Relaxed surfaces of KTe15Sc12 (P-62m)

Miller indices refer to the conventional cell with roughly a = 7.1 Å, c = 18.6 Å. A slab's termination, or an adsorbate's site, needn't be the most stable one. Unless it was free, the lattice is the bulk crystal's, which may come from another functional.

A (11-23) slab (4 K, 48 Sc and 60 Te atoms), relaxed in r2SCAN+rVV10 with the first 62 atoms held:
112
Lattice="12.46 0 0 6.23 21.4528 0 0 0 32.1116" pbc="T T F"
Sc 2.079 2.315 12.784
Sc 6.23 2.317 12.78
Sc 10.381 2.315 12.784
Sc 4.166 10.138 13.164
Sc 8.294 10.138 13.164
Sc 12.46 10.127 13.184
Te 8.307 21.089 13.998
Te 12.46 21.095 14.001
Te 16.613 21.089 13.998
Sc 6.23 18.893 14.124
Sc 10.396 18.904 14.104
Sc 14.524 18.904 14.104
K 6.23 14.216 14.159
Te 4.153 7.342 14.32
Te 8.307 7.342 14.32
Te 12.46 7.337 14.317
Te 8.331 16.975 14.361
Te 12.46 16.954 14.398
Te 16.589 16.975 14.361
Sc 2.079 5.265 14.501
Sc 6.23 5.268 14.497
Sc 10.381 5.265 14.501
Te 4.155 3.187 14.678
Te 8.305 3.187 14.678
Te 12.46 3.189 14.675
Te 6.23 10.847 15.005
Te 10.359 10.868 14.969
Te 14.561 10.868 14.969
Sc 4.151 0.506 15.892
Sc 8.309 0.506 15.892
Sc 12.46 0.508 15.889
Sc 6.23 8.318 16.292
Sc 10.396 8.329 16.273
Sc 14.524 8.329 16.273
Te 6.23 19.286 17.11
Te 10.383 19.28 17.106
Te 14.537 19.28 17.106
Sc 8.294 17.095 17.213
Sc 12.46 17.084 17.232
Sc 16.626 17.095 17.213
K 12.46 12.407 17.268
Te 2.077 5.533 17.429
Te 6.23 5.528 17.426
Te 10.383 5.533 17.429
Te 6.23 15.144 17.506
Te 10.359 15.166 17.47
Te 14.561 15.166 17.47
Sc 4.151 3.456 17.609
Sc 8.309 3.456 17.609
Sc 12.46 3.458 17.606
Te 2.075 1.378 17.787
Te 6.23 1.38 17.784
Te 10.385 1.378 17.787
Te 12.46 9.037 18.114
Te 4.129 9.059 18.077
Te 8.331 9.059 18.077
Sc 8.309 20.15 19.001
Sc 16.611 20.15 19.001
Sc 12.46 20.152 18.997
Sc 4.166 6.52 19.382
Sc 8.294 6.52 19.382
Sc 12.46 6.508 19.401
Te 2.081 3.5 7.769
Te 6.23 3.519 7.764
Te 10.379 3.5 7.769
K 6.23 18.262 7.954
Te 12.46 20.845 8.025
Te 8.334 20.874 7.999
Te 16.586 20.874 7.999
Sc 4.189 1.369 8.124
Sc 8.271 1.369 8.124
Sc 12.46 1.374 8.125
Sc 4.153 4.113 9.737
Sc 8.307 4.113 9.737
Sc 12.46 4.115 9.728
Sc 8.292 20.802 10.947
Sc 12.46 20.78 10.925
Sc 16.628 20.802 10.947
Te 4.154 1.491 10.953
Te 8.306 1.491 10.953
Te 12.46 1.498 10.952
Te 6.23 9.319 11.144
Te 10.384 9.313 11.154
Te 14.536 9.313 11.154
K 12.46 16.233 11.158
Te 6.23 18.824 11.244
Te 10.352 18.85 11.2
Te 14.568 18.85 11.2
Sc 4.154 7.247 11.499
Sc 8.306 7.247 11.499
Sc 12.46 7.246 11.497
Te 2.076 5.105 11.559
Te 6.23 5.105 11.558
Te 10.384 5.105 11.559
Te 12.46 3.718 20.328
Te 4.143 3.497 20.529
Te 8.317 3.497 20.529
Sc 6.23 1.383 20.609
Sc 1.869 1.45 20.787
Sc 10.591 1.45 20.787
Te 6.23 20.661 20.902
Te 10.352 20.858 20.946
Te 14.568 20.858 20.946
Te 6.23 7.103 21.241
Te 2.078 6.989 21.283
Te 10.382 6.989 21.283
Sc 2.066 4.363 22.438
Sc 10.394 4.363 22.438
Sc 6.23 4.597 22.571
Te 12.46 2.347 23.348
Te 4.074 4.246 24.276
Te 8.386 4.246 24.276

A (20-21) slab (4 K, 48 Sc and 60 Te atoms), relaxed in r2SCAN+rVV10 with the first 46 atoms held:
112
Lattice="7.1938 0 0 3.5969 37.6025 0 0 0 29.096" pbc="T T F"
Sc 4.788 2.595 12.142
Te 6.023 14.801 12.1
Sc 4.797 28.423 12.28
Te 7.194 4.402 12.459
K 3.597 17.253 12.512
Te 7.194 30.104 12.565
Sc 4.797 6.083 12.744
Te 6.023 19.705 12.924
Sc 4.788 31.911 12.882
Te 2.399 7.767 13.022
Te 9.578 33.434 13.1
Sc 8.408 21.222 13.179
Sc 4.797 9.449 13.309
Te 3.597 23.038 13.484
Te 7.194 11.13 13.589
Sc 8.39 24.712 13.765
Te 5.981 0.736 13.924
Sc 4.788 12.942 13.881
Te 5.993 26.396 14.048
Sc 1.192 2.247 14.216
Te 2.384 14.453 14.172
Sc 8.39 28.079 14.331
Te 3.597 4.058 14.507
Te 3.597 29.753 14.612
Sc 1.2 5.739 14.787
Sc 8.408 31.569 14.917
Te 2.384 19.357 14.996
Te 5.996 7.422 15.074
Sc 4.788 20.88 15.214
Te 6.023 33.086 15.172
Sc 1.2 9.106 15.352
Te 7.194 22.687 15.531
Te 3.597 10.786 15.637
K 3.597 35.538 15.584
Sc 4.797 24.368 15.816
Te 2.426 0.388 15.996
Sc 8.385 12.594 15.954
Te 9.593 26.052 16.094
Te 5.981 14.117 16.172
Sc 4.811 1.905 16.251
Sc 4.797 27.734 16.381
Te 7.194 3.721 16.556
Te 7.194 29.416 16.661
Sc 4.793 5.395 16.837
Te 5.981 19.021 16.996
Sc 4.788 31.227 16.953
Te 2.518 2.103 7.552
Te 7.016 5.15 8.231
Sc 4.825 3.261 8.463
Te 6.095 20.924 8.526
Te 2.471 8.459 8.795
Sc 4.762 6.737 9.02
Te 7.037 11.755 9.328
Te 3.427 23.827 9.266
Sc 8.424 21.95 9.437
K 6.804 36.647 9.385
Sc 4.765 10.019 9.553
Te 2.506 14.879 9.724
Te 6.072 1.257 9.883
Sc 1.186 2.975 9.897
Te 6.059 27.105 9.855
Sc 4.797 13.438 10.078
Sc 8.354 25.386 10.055
Te 3.483 30.359 10.382
Te 3.525 4.723 10.527
Sc 8.4 28.624 10.526
Sc 1.183 6.443 10.561
Te 6.076 33.4 10.686
Te 2.444 19.967 10.862
Sc 4.832 21.555 10.932
Sc 8.443 32.078 11.035
Te 6.054 8.079 11.114
Sc 1.178 9.802 11.125
Te 3.523 11.436 11.646
Te 7.121 23.355 11.555
Sc 4.777 25.081 11.601
Sc 8.426 13.331 11.686
Te 2.343 1.156 11.877
Te 9.656 26.714 12.153
Te 2.471 7.117 16.97
Te 9.549 32.662 17.29
Sc 8.389 20.495 17.45
Sc 4.791 8.753 17.52
Te 3.499 22.383 17.454
Te 7.138 10.468 17.571
Sc 8.351 24.009 17.993
Te 6.04 25.728 18.007
Sc 1.24 1.696 18.07
Sc 4.848 12.266 18.153
Te 2.528 13.919 18.18
Te 6.079 0.337 18.274
Sc 8.361 27.358 18.544
Sc 1.221 5.201 18.588
Te 3.515 29.084 18.598
Te 3.478 3.45 18.731
K 7.194 16.208 18.812
Sc 4.751 20.397 19.023
Sc 1.193 8.458 19.079
Te 6.049 32.517 19.214
Te 6.082 6.73 19.259
Sc 8.388 30.864 19.264
Te 2.461 18.96 19.464
Sc 1.274 11.94 19.622
Sc 4.732 23.793 19.559
Te 3.457 10.054 19.848
Te 6.998 22.052 19.79
Sc 4.733 27.05 20.099
Te 2.438 25.343 20.324
Te 6.164 13.11 20.511
Sc 4.839 30.546 20.672
Te 6.995 28.613 20.886
Te 9.694 31.485 21.648
